Relaxed structures from a DFT study of the C54 TiSi2(001) / one sheet of h-BN / C54 TiSi2(001) junction

They can include metastable forms and reference structures, such as a clean host or a free molecule. Learned potentials proposed many of the starting structures, and made any amorphous part.

The stack (4 B, 4 N, 20 Si and 10 Ti atoms), relaxed in r2SCAN+rVV10 under constraints:
38
Lattice="4.8744 0 0 2.4257 4.2279 0 0 0 38" pbc="T T F"
Si 3.628 0.69 6.5
Ti 1.213 2.114 6.5
Si 3.672 3.538 6.5
Ti 0 0 8.615
Si 2.459 1.424 8.615
Si 4.841 2.804 8.615
Ti 2.437 0 10.732
Si 4.892 1.422 10.747
Si 2.41 2.804 10.747
Si 1.221 0.726 12.837
Si 6.081 3.499 12.832
Ti 3.651 2.115 12.905
Si 3.657 0.499 14.9
Si 3.659 3.724 14.911
Ti 1.215 2.112 14.987
N 1.2 2.076 17.613
B 2.418 1.372 17.914
B 4.854 1.368 17.862
N 3.637 2.075 17.851
B 6.068 3.486 17.905
B 3.629 3.482 17.957
N 2.412 4.189 17.969
N 4.85 4.19 18.207
Ti 4.865 4.225 20.832
Si 4.883 1.609 20.908
Si 2.433 2.613 20.919
Ti 0.001 0.001 22.914
Si 2.431 1.385 22.987
Si 4.871 2.84 22.983
Si 3.634 0.69 25.073
Ti 1.213 2.114 25.087
Si 3.668 3.536 25.072
Si 1.191 0.69 27.205
Ti 3.65 2.114 27.205
Si 6.109 3.538 27.205
Ti 2.437 0 29.32
Si 4.896 1.424 29.32
Si 2.404 2.804 29.32

The stack (4 B, 4 N, 20 Si and 10 Ti atoms), relaxed in r2SCAN+rVV10 under constraints:
38
Lattice="4.8744 0 0 2.4257 4.2279 0 0 0 38" pbc="T T F"
Si 3.628 0.69 6.5
Ti 1.213 2.114 6.5
Si 3.672 3.538 6.5
Ti 0 0 8.615
Si 2.459 1.424 8.615
Si 4.841 2.804 8.615
Ti 2.437 0 10.731
Si 4.89 1.425 10.746
Si 2.408 2.803 10.746
Si 1.216 0.726 12.833
Si 6.081 3.504 12.837
Ti 3.648 2.113 12.907
Si 3.626 0.505 14.914
Si 3.661 3.727 14.904
Ti 6.087 2.116 14.981
N 6.07 2.155 17.661
B 1.201 0.745 17.944
N 3.633 2.155 17.873
B 2.414 2.859 17.941
B 4.848 2.864 17.895
N 2.42 0.041 18.012
B 3.635 0.75 17.991
N 4.857 0.041 18.224
Ti 4.874 0.003 20.904
Si 2.447 1.613 20.981
Si 4.838 2.619 20.971
Si 4.867 1.39 23.048
Ti 4.86 4.227 22.978
Si 2.428 2.84 23.052
Si 1.194 0.69 25.138
Si 6.102 3.539 25.139
Ti 3.648 2.114 25.153
Si 3.627 0.69 27.27
Ti 6.086 2.114 27.27
Si 3.67 3.538 27.27
Ti 4.873 0 29.385
Si 2.457 1.424 29.385
Si 4.84 2.804 29.385

The stack (4 B, 4 N, 20 Si and 10 Ti atoms), relaxed in r2SCAN+rVV10 under constraints:
38
Lattice="4.8744 0 0 2.4257 4.2279 0 0 0 38" pbc="T T F"
Si 3.628 0.69 6.5
Ti 1.213 2.114 6.5
Si 3.672 3.538 6.5
Ti 0 0 8.615
Si 2.459 1.424 8.615
Si 4.841 2.804 8.615
Ti 2.437 0 10.732
Si 4.894 1.429 10.745
Si 2.406 2.798 10.745
Si 1.209 0.715 12.836
Si 6.091 3.512 12.833
Ti 3.65 2.115 12.905
Si 3.639 0.512 14.929
Si 3.668 3.715 14.935
Ti 6.087 2.115 14.958
N 6.091 2.135 18.003
N 2.441 0.022 18.22
N 4.879 0.022 18.199
B 2.436 1.427 18.211
B 4.873 1.427 18.206
B 6.086 3.551 18.159
B 3.649 3.551 18.258
N 3.654 2.136 18.415
Si 1.2 0.509 21.49
Ti 3.647 2.112 21.46
Si 6.103 3.712 21.483
Ti 6.085 2.112 23.514
Si 3.644 0.712 23.583
Si 3.651 3.509 23.586
Si 2.454 1.426 25.674
Si 4.841 2.795 25.674
Ti 7.297 4.225 25.687
Si 4.893 1.421 27.804
Si 2.401 2.801 27.804
Ti 4.86 4.225 27.804
Si 1.189 0.687 29.919
Ti 3.647 2.111 29.919
Si 6.106 3.535 29.919

The stack (4 B, 4 N, 20 Si and 10 Ti atoms), relaxed in r2SCAN+rVV10 under constraints:
38
Lattice="4.8744 0 0 2.4257 4.2279 0 0 0 38" pbc="T T F"
Si 3.628 0.69 6.5
Ti 1.213 2.114 6.5
Si 3.672 3.538 6.5
Ti 0 0 8.615
Si 2.459 1.424 8.615
Si 4.841 2.804 8.615
Ti 2.438 0 10.73
Si 4.893 1.432 10.747
Si 2.409 2.795 10.747
Si 1.211 0.71 12.824
Si 6.091 3.516 12.824
Ti 3.651 2.113 12.928
Si 3.636 0.485 14.949
Ti 1.216 2.112 14.914
Si 3.671 3.741 14.95
B 2.551 1.314 18.436
B 4.98 1.315 18.44
N 1.328 2.024 18.427
N 3.765 2.024 18.442
B 3.76 3.435 18.443
B 6.197 3.44 18.44
N 2.541 4.138 18.446
N 4.978 4.138 18.443
Si 3.921 0.371 21.961
Ti 1.499 2.001 22.003
Si 3.956 3.629 21.962
Ti 3.939 2 23.984
Si 1.498 0.597 24.091
Si 6.379 3.404 24.09
Si 5.18 1.319 26.167
Si 2.696 2.681 26.167
Ti 5.151 4.114 26.184
Si 2.747 1.31 28.299
Si 5.13 2.69 28.299
Ti 2.714 4.114 28.299
Si 3.917 0.576 30.414
Ti 1.501 2 30.414
Si 3.96 3.424 30.414

One of the parted halves (4 B, 4 N, 10 Si and 5 Ti atoms), relaxed in r2SCAN+rVV10 with the first 6 atoms held:
23
Lattice="4.8744 0 0 2.4257 4.2279 0 0 0 38" pbc="T T F"
Si 3.628 0.69 6.5
Ti 1.213 2.114 6.5
Si 3.672 3.538 6.5
Ti 0 0 8.615
Si 2.459 1.424 8.615
Si 4.841 2.804 8.615
Ti 2.439 0 10.732
Si 4.894 1.431 10.746
Si 2.411 2.796 10.745
Si 1.213 0.714 12.829
Si 6.095 3.513 12.826
Ti 3.655 2.115 12.92
Si 3.643 0.495 14.934
Ti 1.218 2.115 14.936
Si 3.676 3.734 14.941
N 1.214 2.073 18.143
B 2.436 1.364 18.278
B 4.868 1.364 18.275
N 3.651 2.073 18.323
B 3.646 3.483 18.328
B 6.083 3.486 18.282
N 2.427 4.187 18.357
N 4.864 4.187 18.368

One of the parted halves (10 Si and 5 Ti atoms), relaxed in r2SCAN+rVV10 with the first 6 atoms held:
15
Lattice="4.8744 0 0 2.4257 4.2279 0 0 0 38" pbc="T T F"
Si 1.191 0.69 27.205
Ti 3.65 2.114 27.205
Si 6.109 3.538 27.205
Ti 2.437 0 29.32
Si 4.896 1.424 29.32
Si 2.404 2.804 29.32
Si 4.894 1.627 20.863
Si 2.406 2.6 20.862
Ti 4.865 4.227 20.916
Ti 2.426 4.227 22.887
Si 2.445 1.405 22.998
Si 4.857 2.823 22.998
Si 3.634 0.679 25.074
Ti 1.214 2.114 25.09
Si 3.669 3.549 25.074
